Relaxed structures: Fm-3m HfN(100) on I23 Bi12SiO20(100)

10 cells of HfN(100) on 1 of Bi12SiO20(100), with [021] along [001]; the film is strained by −0.2% and −0.2% in the plane and +0.3% along its normal. The learned potential PET-MAD placed the film on the substrate, for up to three pairs of terminations. DFT then relaxed up to 6 Å on each side of the interface, with the rest of the substrate held and the rest of the film rigid, and the same atoms of each slab alone.

The interface (48 Bi, 60 Hf, 60 N, 80 O and 4 Si atoms), relaxed in r2SCAN+rVV10:
252
Lattice="10.0701 0 0 0 10.0701 0 0 0 48" pbc="T T F"
O 1.05 0.925 7.376
O 9.021 9.145 7.381
Bi 1.942 2.804 8.079
Bi 8.13 7.266 8.084
O 3.871 2.192 8.152
O 6.205 7.884 8.155
Si 0.003 10.068 8.195
Bi 8.55 3.182 8.469
Bi 1.527 6.895 8.471
O 6.724 2.287 8.643
O 3.35 7.792 8.644
O 9.204 1.03 9.166
O 0.873 9.037 9.171
O 2.469 4.995 9.287
O 7.609 5.076 9.289
Bi 5.146 3.193 9.733
Bi 4.928 6.878 9.731
Bi 3.289 0.095 9.796
Bi 6.779 9.98 9.793
O 1.922 2.064 10.085
O 8.147 8.005 10.09
O 9.557 3.497 10.401
O 0.516 6.58 10.403
O 4.959 1.317 10.671
O 5.113 8.755 10.67
Bi 0.151 1.693 11.337
O 6.861 3.217 11.321
O 3.216 6.858 11.315
Bi 9.917 8.382 11.336
Bi 8.045 4.952 11.361
Bi 2.028 5.126 11.358
O 7.594 0.161 11.754
O 2.476 9.911 11.755
O 4.025 4.117 12.193
O 6.045 5.954 12.196
Bi 6.794 1.828 12.987
O 1.341 2.559 13
O 8.729 7.511 13
Bi 3.276 8.242 12.987
Si 5.035 5.035 13.133
Bi 3.276 1.828 13.278
O 8.729 2.559 13.266
O 1.341 7.511 13.266
Bi 6.794 8.242 13.278
O 5.988 4.082 14.085
O 4.082 5.988 14.085
O 2.476 0.133 14.473
O 7.594 9.937 14.473
Bi 1.828 4.889 14.891
Bi 8.242 5.181 14.891
Bi 9.924 1.759 14.96
Bi 0.146 8.312 14.96
O 3.048 3.048 15.12
O 7.022 7.022 15.12
O 5.168 1.341 15.609
O 4.902 8.729 15.609
O 0.133 3.695 15.692
O 9.937 6.376 15.692
O 8.083 1.987 16.181
O 1.987 8.083 16.181
Bi 4.889 3.276 16.34
Bi 5.181 6.794 16.34
Bi 6.863 0.146 16.409
Bi 3.207 9.924 16.409
O 7.511 4.902 16.827
O 2.559 5.168 16.827
O 0.953 0.953 17.215
O 9.117 9.117 17.215
O 3.695 2.476 18.035
Bi 8.312 3.207 18.022
Bi 1.759 6.863 18.022
O 6.376 7.594 18.035
Si 0 0 18.168
O 6.376 2.476 18.301
Bi 1.759 3.207 18.314
Bi 8.311 6.863 18.313
O 3.695 7.594 18.301
O 9.117 0.953 19.12
O 0.953 9.117 19.12
O 2.559 4.902 19.508
O 7.511 5.168 19.508
Bi 3.207 0.146 19.926
Bi 6.863 9.924 19.926
Bi 5.181 3.276 19.995
Bi 4.889 6.794 19.995
O 1.987 1.987 20.155
O 8.083 8.083 20.155
O 9.937 3.695 20.644
O 0.133 6.376 20.644
O 4.902 1.341 20.727
O 5.168 8.729 20.727
O 7.022 3.048 21.216
O 3.048 7.022 21.216
Bi 0.146 1.759 21.375
Bi 8.242 4.889 21.444
Bi 1.828 5.181 21.444
Bi 9.924 8.311 21.375
O 7.634 0.161 21.848
O 2.503 9.887 21.856
O 5.772 5.931 22.167
O 4.223 3.77 22.403
O 1.353 2.724 22.913
Bi 3.368 8.265 22.94
Bi 6.713 1.88 23.02
O 8.843 7.447 23.129
O 1.446 7.454 23.188
Bi 3.203 1.911 23.266
Si 5.118 4.899 23.265
Bi 6.902 8.153 23.276
O 8.688 2.5 23.427
O 6.306 4.082 24.047
O 3.999 5.617 24.238
O 2.283 9.62 24.586
O 9.524 9.932 24.699
O 6.492 6.707 24.833
Bi 0.65 8.224 25.037
O 2.754 2.656 25.325
O 7.175 1.14 25.438
Bi 9.236 1.882 25.401
Bi 1.935 4.569 25.541
Bi 7.853 5.239 25.764
Bi 5.164 2.183 26.093
Bi 4.69 6.821 26.117
Bi 7.603 9.177 26.192
Bi 2.783 0.367 26.536
O 9.044 6.831 26.939
O 7.625 3.28 26.966
O 0.533 3.934 26.989
O 3.385 5.019 27.006
O 2.463 8.233 27.008
O 5.559 8.871 27.046
O 6.265 5.722 27.132
Hf 7.453 2.963 28.895
Hf 9.398 6.954 28.869
Hf 0.394 3.949 28.954
Hf 3.4 4.925 29.049
Hf 2.365 7.961 28.988
Hf 5.432 8.978 29.04
N 6.446 0.93 29.208
Hf 4.458 1.948 29.213
N 9.448 1.928 29.171
N 2.408 2.924 29.199
N 8.445 4.956 29.231
Hf 6.422 5.935 29.163
N 1.374 5.972 29.179
N 4.404 6.959 29.172
N 0.362 8.974 29.179
N 3.414 9.99 29.218
Hf 8.44 9.987 29.211
Hf 1.365 0.941 29.255
N 5.423 3.933 29.264
N 7.428 7.96 29.254
N 7.437 2.943 31.338
N 0.387 3.947 31.327
N 3.406 4.956 31.327
N 9.441 6.96 31.329
N 2.394 7.97 31.325
N 5.424 8.975 31.344
N 1.387 0.923 31.352
N 4.407 1.928 31.367
Hf 1.372 5.966 31.448
N 6.423 5.958 31.375
N 8.45 9.991 31.352
Hf 6.437 0.933 31.473
Hf 9.429 1.962 31.472
Hf 2.395 2.965 31.469
Hf 5.436 3.938 31.483
Hf 8.462 4.953 31.462
Hf 4.391 6.969 31.46
Hf 7.441 7.961 31.476
Hf 0.379 8.937 31.463
Hf 3.415 9.967 31.47
Hf 1.393 0.924 33.617
Hf 4.417 1.934 33.627
Hf 0.387 3.946 33.635
Hf 3.402 4.952 33.632
Hf 6.428 5.959 33.638
Hf 2.401 7.97 33.631
Hf 5.42 8.978 33.64
Hf 8.442 9.985 33.619
Hf 7.44 2.94 33.652
N 1.391 5.958 33.749
Hf 9.453 6.966 33.651
N 6.429 0.924 33.763
N 9.448 1.934 33.758
N 2.398 2.941 33.761
N 5.426 3.95 33.766
N 8.445 4.953 33.756
N 4.413 6.965 33.751
N 7.434 7.969 33.763
N 0.39 8.976 33.757
N 3.41 9.984 33.759
N 1.395 0.924 35.959
Hf 6.43 0.924 35.959
N 4.416 1.931 35.959
Hf 9.451 1.931 35.959
Hf 2.402 2.938 35.959
N 7.437 2.938 35.959
N 0.388 3.945 35.959
Hf 5.423 3.945 35.959
N 3.409 4.952 35.959
Hf 8.444 4.952 35.959
Hf 1.395 5.959 35.959
N 6.43 5.959 35.959
Hf 4.416 6.966 35.959
N 9.451 6.966 35.959
N 2.402 7.973 35.959
Hf 7.437 7.973 35.959
Hf 0.388 8.98 35.959
N 5.423 8.98 35.959
Hf 3.409 9.987 35.959
N 8.444 9.987 35.959
Hf 1.397 0.924 38.212
N 6.433 0.924 38.232
Hf 4.418 1.931 38.212
N 9.454 1.931 38.232
N 2.405 2.938 38.232
Hf 7.439 2.938 38.212
Hf 0.39 3.945 38.212
N 5.426 3.945 38.232
Hf 3.411 4.952 38.212
N 8.447 4.952 38.232
N 1.398 5.959 38.232
Hf 6.432 5.959 38.212
N 4.419 6.966 38.232
Hf 9.453 6.966 38.212
Hf 2.404 7.973 38.212
N 7.44 7.973 38.232
N 0.391 8.98 38.232
Hf 5.425 8.98 38.212
N 3.412 9.987 38.232
Hf 8.446 9.987 38.212
Hf 6.435 0.925 40.372
Hf 9.456 1.932 40.372
Hf 2.407 2.939 40.372
Hf 5.428 3.946 40.372
Hf 8.449 4.953 40.372
Hf 1.4 5.96 40.372
Hf 4.421 6.967 40.372
Hf 7.442 7.974 40.372
Hf 0.393 8.981 40.372
Hf 3.414 9.988 40.372
N 1.401 0.925 40.577
N 4.422 1.932 40.577
N 7.443 2.939 40.577
N 0.394 3.946 40.577
N 3.415 4.954 40.577
N 6.436 5.96 40.577
N 9.457 6.967 40.577
N 2.408 7.974 40.577
N 5.429 8.982 40.577
N 8.45 9.989 40.577

The strained slab of Fm-3m HfN(100) alone (60 Hf and 60 N atoms), relaxed in r2SCAN+rVV10:
120
Lattice="10.0701 0 0 0 10.0701 0 0 0 25.6" pbc="T T F"
N 6.449 0.93 7.088
N 9.47 1.937 7.088
N 2.421 2.944 7.088
N 5.442 3.951 7.088
N 8.463 4.958 7.088
N 1.414 5.965 7.088
N 4.435 6.972 7.088
N 7.456 7.979 7.088
N 0.407 8.986 7.088
N 3.428 9.993 7.088
Hf 1.414 0.93 7.279
Hf 4.435 1.937 7.279
Hf 7.456 2.944 7.279
Hf 0.407 3.951 7.279
Hf 3.428 4.958 7.279
Hf 6.449 5.965 7.279
Hf 9.47 6.972 7.279
Hf 2.421 7.979 7.279
Hf 5.442 8.986 7.279
Hf 8.463 9.993 7.279
N 1.415 0.931 9.385
N 4.436 1.938 9.385
N 7.457 2.944 9.385
N 0.407 3.952 9.385
N 3.429 4.959 9.385
N 6.449 5.966 9.385
N 9.471 6.973 9.385
N 2.422 7.98 9.385
N 5.442 8.987 9.385
N 8.464 9.994 9.385
Hf 6.45 0.93 9.454
Hf 9.471 1.938 9.454
Hf 2.422 2.945 9.454
Hf 5.442 3.952 9.454
Hf 8.464 4.959 9.454
Hf 1.415 5.966 9.454
Hf 4.436 6.972 9.454
Hf 7.457 7.98 9.454
Hf 0.408 8.986 9.454
Hf 3.429 9.993 9.454
Hf 1.415 0.931 11.615
Hf 4.436 1.938 11.615
Hf 7.457 2.945 11.615
Hf 0.408 3.952 11.615
Hf 3.429 4.959 11.615
Hf 6.45 5.966 11.615
Hf 9.471 6.973 11.615
Hf 2.422 7.98 11.615
Hf 5.443 8.987 11.615
Hf 8.464 9.994 11.615
N 6.45 0.931 11.724
N 9.471 1.938 11.724
N 2.422 2.945 11.724
N 5.443 3.952 11.724
N 8.464 4.959 11.724
N 1.415 5.966 11.724
N 4.436 6.973 11.724
N 7.457 7.98 11.724
N 0.408 8.987 11.724
N 3.429 9.994 11.724
N 1.415 0.931 13.924
Hf 6.45 0.931 13.924
N 4.436 1.938 13.924
Hf 9.471 1.938 13.924
Hf 2.422 2.945 13.924
N 7.457 2.945 13.924
N 0.408 3.952 13.924
Hf 5.443 3.952 13.924
N 3.429 4.959 13.924
Hf 8.464 4.959 13.924
Hf 1.415 5.966 13.924
N 6.45 5.966 13.924
Hf 4.436 6.973 13.924
N 9.471 6.973 13.924
N 2.422 7.98 13.924
Hf 7.457 7.98 13.924
Hf 0.408 8.987 13.924
N 5.443 8.987 13.924
Hf 3.429 9.994 13.924
N 8.464 9.994 13.924
Hf 1.417 0.931 16.177
N 6.453 0.931 16.197
Hf 4.438 1.938 16.177
N 9.474 1.938 16.197
N 2.425 2.945 16.197
Hf 7.459 2.945 16.177
Hf 0.41 3.952 16.177
N 5.446 3.952 16.197
Hf 3.431 4.959 16.177
N 8.467 4.959 16.197
N 1.418 5.966 16.197
Hf 6.452 5.966 16.177
N 4.439 6.973 16.197
Hf 9.473 6.973 16.177
Hf 2.424 7.98 16.177
N 7.46 7.98 16.197
N 0.411 8.987 16.197
Hf 5.445 8.987 16.177
N 3.432 9.994 16.197
Hf 8.466 9.994 16.177
Hf 6.455 0.932 18.337
Hf 9.476 1.939 18.337
Hf 2.427 2.946 18.337
Hf 5.448 3.953 18.337
Hf 8.469 4.96 18.337
Hf 1.42 5.967 18.337
Hf 4.441 6.974 18.337
Hf 7.462 7.981 18.337
Hf 0.413 8.988 18.337
Hf 3.434 9.995 18.337
N 1.421 0.932 18.542
N 4.442 1.939 18.542
N 7.463 2.946 18.542
N 0.414 3.953 18.542
N 3.435 4.96 18.542
N 6.457 5.967 18.542
N 9.477 6.974 18.542
N 2.428 7.981 18.542
N 5.449 8.988 18.542
N 8.47 9.995 18.542

The interface (48 Bi, 60 Hf, 60 N, 80 O and 4 Si atoms), relaxed in r2SCAN+rVV10:
252
Lattice="10.0701 0 0 0 10.0701 0 0 0 46.08" pbc="T T F"
O 3.43 5.036 6.575
O 6.629 5.035 6.568
Bi 5.091 3.385 7.016
Bi 4.966 6.693 7.016
Bi 3.247 0.26 7.072
Bi 6.817 9.823 7.067
O 2.206 2.104 7.393
O 7.863 7.978 7.378
O 9.871 3.733 7.517
O 0.202 6.356 7.5
O 4.95 1.27 7.739
O 5.116 8.808 7.73
Bi 8.121 4.931 8.078
Bi 1.935 5.154 8.084
O 6.984 3.032 8.213
O 3.082 7.051 8.21
Bi 0.284 1.905 8.325
Bi 9.781 8.179 8.318
O 7.598 0.174 8.938
O 2.467 9.903 8.941
O 4.301 3.952 9.047
O 5.77 6.122 9.043
Bi 6.812 1.932 10.044
Bi 3.257 8.147 10.045
O 1.314 2.554 10.092
Si 5.035 5.039 10.059
O 8.752 7.517 10.083
Bi 3.248 1.754 10.348
O 8.755 2.581 10.343
O 1.312 7.495 10.339
Bi 6.82 8.319 10.349
O 6.081 4.226 11.012
O 3.986 5.856 11.004
O 2.44 0.165 11.573
O 7.633 9.905 11.574
Bi 1.828 4.889 11.949
Bi 8.242 5.181 11.949
Bi 9.924 1.759 12.018
Bi 0.146 8.312 12.018
O 3.048 3.048 12.178
O 7.022 7.022 12.178
O 5.168 1.341 12.667
O 0.133 3.695 12.75
O 9.937 6.376 12.75
O 4.902 8.729 12.667
O 8.083 1.987 13.239
O 1.987 8.083 13.239
Bi 4.889 3.276 13.398
Bi 5.181 6.794 13.398
Bi 6.863 0.146 13.467
Bi 3.207 9.924 13.467
O 7.511 4.902 13.885
O 2.559 5.168 13.885
O 0.953 0.953 14.273
O 9.117 9.117 14.273
O 3.695 2.476 15.093
Bi 8.312 3.207 15.08
Bi 1.759 6.863 15.08
O 6.376 7.594 15.093
Si 0 0 15.226
O 6.376 2.476 15.359
Bi 1.759 3.207 15.371
Bi 8.311 6.863 15.371
O 3.695 7.594 15.359
O 9.117 0.953 16.178
O 0.953 9.117 16.178
O 2.559 4.902 16.566
O 7.511 5.168 16.566
Bi 3.207 0.146 16.984
Bi 6.863 9.924 16.984
Bi 5.181 3.276 17.053
Bi 4.889 6.794 17.053
O 1.987 1.987 17.213
O 8.083 8.083 17.213
O 9.937 3.695 17.702
O 0.133 6.376 17.702
O 4.902 1.341 17.785
O 5.168 8.729 17.785
O 7.022 3.048 18.274
O 3.048 7.022 18.274
Bi 0.146 1.759 18.433
Bi 9.924 8.311 18.433
Bi 8.242 4.889 18.502
Bi 1.828 5.181 18.502
O 7.594 0.133 18.92
O 2.476 9.937 18.92
O 4.082 4.082 19.308
O 5.988 5.988 19.308
Bi 6.794 1.828 20.115
O 1.341 2.559 20.128
O 8.729 7.511 20.128
Bi 3.276 8.242 20.115
Si 5.035 5.035 20.261
Bi 3.276 1.828 20.406
O 8.729 2.559 20.394
O 1.341 7.511 20.394
Bi 6.794 8.242 20.406
O 6.096 3.994 20.986
O 4.031 5.891 21.222
O 2.637 0.079 21.645
O 7.688 9.733 21.766
Bi 2.013 4.866 21.887
Bi 9.848 1.666 21.989
Bi 10.064 8.25 22.014
O 6.828 6.768 22.069
O 3.167 3.113 22.209
Bi 7.658 4.687 22.361
O 0.323 3.565 22.698
O 5.225 1.516 22.977
O 7.982 2.153 22.959
O 5.095 8.873 22.968
O 9.694 6.512 23.087
O 5.9 4.758 23.61
O 2.25 8.05 23.605
Bi 3.366 9.94 23.627
Bi 6.937 0.429 23.661
O 2.293 5.048 23.983
Bi 5.91 7.142 24.012
Bi 4.546 3.177 24.119
O 0.675 1.307 24.261
O 9.501 9.049 24.308
Bi 0.847 3.444 24.856
Bi 3.091 6.8 25.067
Si 0.051 0.156 25.234
Bi 9.474 6.884 25.244
Bi 7.952 4.27 25.618
O 5.648 1.985 25.952
O 4.354 8.715 26.014
O 2.64 2.892 26.122
O 8.933 0.81 26.152
O 7.758 7.874 26.162
O 1.277 9.738 26.19
Hf 5.602 1.911 27.819
Hf 4.572 8.929 27.871
Hf 2.588 2.908 28.017
Hf 8.62 0.903 28.092
Hf 7.617 7.961 28.057
Hf 1.581 9.946 28.122
N 3.592 0.885 28.295
N 0.57 1.925 28.335
N 4.607 3.939 28.295
Hf 9.621 3.945 28.281
N 1.558 4.934 28.305
Hf 6.608 4.94 28.271
N 5.587 6.926 28.3
N 6.594 9.97 28.279
N 7.593 2.859 28.375
Hf 3.563 5.934 28.358
N 8.638 5.991 28.412
Hf 0.574 6.957 28.369
N 2.577 7.956 28.362
N 9.621 8.95 28.396
N 8.616 0.899 30.45
N 6.602 4.925 30.444
N 3.588 5.931 30.448
Hf 3.612 0.9 30.534
N 5.596 1.901 30.484
N 2.589 2.904 30.464
N 9.615 3.92 30.45
N 0.575 6.946 30.469
N 7.607 7.967 30.487
N 4.599 8.964 30.465
N 1.575 9.969 30.453
Hf 6.574 9.972 30.536
Hf 0.583 1.9 30.573
Hf 7.598 2.873 30.564
Hf 4.603 3.876 30.573
Hf 1.569 4.888 30.596
Hf 8.601 5.955 30.597
Hf 5.61 6.979 30.582
Hf 2.611 8 30.597
Hf 9.601 8.985 30.593
Hf 9.628 3.917 32.739
Hf 6.603 4.929 32.739
Hf 3.588 5.933 32.721
Hf 0.571 6.946 32.74
Hf 8.625 0.901 32.76
Hf 5.597 1.905 32.778
Hf 2.578 2.912 32.759
Hf 7.611 7.953 32.77
Hf 4.595 8.951 32.77
Hf 1.574 9.965 32.754
N 3.593 0.902 32.855
N 0.571 1.903 32.874
N 7.608 2.91 32.873
N 4.589 3.908 32.87
N 1.576 4.927 32.885
N 8.619 5.937 32.888
N 5.605 6.949 32.877
N 2.582 7.953 32.884
N 9.624 8.961 32.882
N 6.605 9.965 32.854
Hf 3.587 0.899 35.077
N 8.622 0.899 35.077
Hf 0.566 1.906 35.077
N 5.601 1.906 35.077
N 2.58 2.913 35.077
Hf 7.615 2.913 35.077
Hf 4.594 3.92 35.077
N 9.629 3.92 35.077
Hf 1.573 4.927 35.077
N 6.608 4.927 35.077
N 3.587 5.934 35.077
Hf 8.622 5.934 35.077
N 0.566 6.941 35.077
Hf 5.601 6.941 35.077
Hf 2.58 7.948 35.077
N 7.615 7.948 35.077
N 4.594 8.955 35.077
Hf 9.629 8.955 35.077
N 1.573 9.962 35.077
Hf 6.608 9.962 35.077
N 3.591 0.899 37.349
Hf 8.624 0.9 37.329
N 0.57 1.906 37.349
Hf 5.603 1.907 37.329
Hf 2.582 2.914 37.329
N 7.619 2.913 37.349
N 4.597 3.92 37.349
Hf 9.632 3.921 37.329
N 1.576 4.927 37.349
Hf 6.61 4.928 37.329
Hf 3.589 5.935 37.329
N 8.626 5.934 37.349
Hf 0.568 6.942 37.329
N 5.604 6.941 37.349
N 2.583 7.948 37.349
Hf 7.617 7.949 37.329
Hf 4.596 8.956 37.329
N 9.633 8.955 37.349
Hf 1.575 9.963 37.329
N 6.611 9.962 37.349
Hf 3.593 0.899 39.489
Hf 0.572 1.906 39.489
Hf 7.621 2.913 39.489
Hf 4.6 3.92 39.489
Hf 1.579 4.927 39.489
Hf 8.628 5.934 39.489
Hf 5.607 6.941 39.489
Hf 2.586 7.948 39.489
Hf 9.635 8.955 39.489
Hf 6.614 9.962 39.489
N 8.629 0.898 39.694
N 5.608 1.905 39.694
N 2.587 2.912 39.694
N 9.636 3.919 39.694
N 6.615 4.926 39.694
N 3.594 5.933 39.694
N 0.573 6.94 39.694
N 7.622 7.947 39.694
N 4.601 8.954 39.694
N 1.58 9.961 39.694
